Relaxed crystal structures

Al2GeTe (P-3m1), relaxed in r2SCAN+rVV10:
{"group": "P-3m1", "cell": {"a": 4.169, "c": 14.618}, "sites": [["Al", "2c", 0, 0, 0.1178], ["Ge", "2d", "1/3", "2/3", 0.1228], ["Al", "2d", "1/3", "2/3", 0.2931], ["Te", "2d", "2/3", "1/3", 0.3782]]}

Al2GeTe (R-3m), relaxed in r2SCAN+rVV10:
{"group": "R-3m", "cell": {"a": 4.161, "c": 42.145}, "sites": [["Al", "6c", 0, 0, 0.3581], ["Ge", "6c", 0, 0, 0.7052], ["Al", "6c", 0, 0, 0.7622], ["Te", "6c", 0, 0, 0.1243]]}
